Relaxed crystal structures

NaCaBi (P-62m), relaxed in r2SCAN+rVV10:
{"group": "P-62m", "cell": {"a": 8.094, "c": 4.754}, "sites": [["Na", "3f", 0.2432, 0, 0], ["Ca", "3g", 0.5844, 0, 0.5], ["Bi", "1b", 0, 0, 0.5], ["Bi", "2c", "1/3", "2/3", 0]]}

RbMgBi (P4/nmm), relaxed in r2SCAN+rVV10:
{"group": "P4/nmm", "origin": 2, "cell": {"a": 4.945, "c": 8.63}, "sites": [["Rb", "2c", 0.25, 0.25, 0.648], ["Mg", "2a", 0.75, 0.25, 0], ["Bi", "2c", 0.25, 0.25, 0.1957]]}
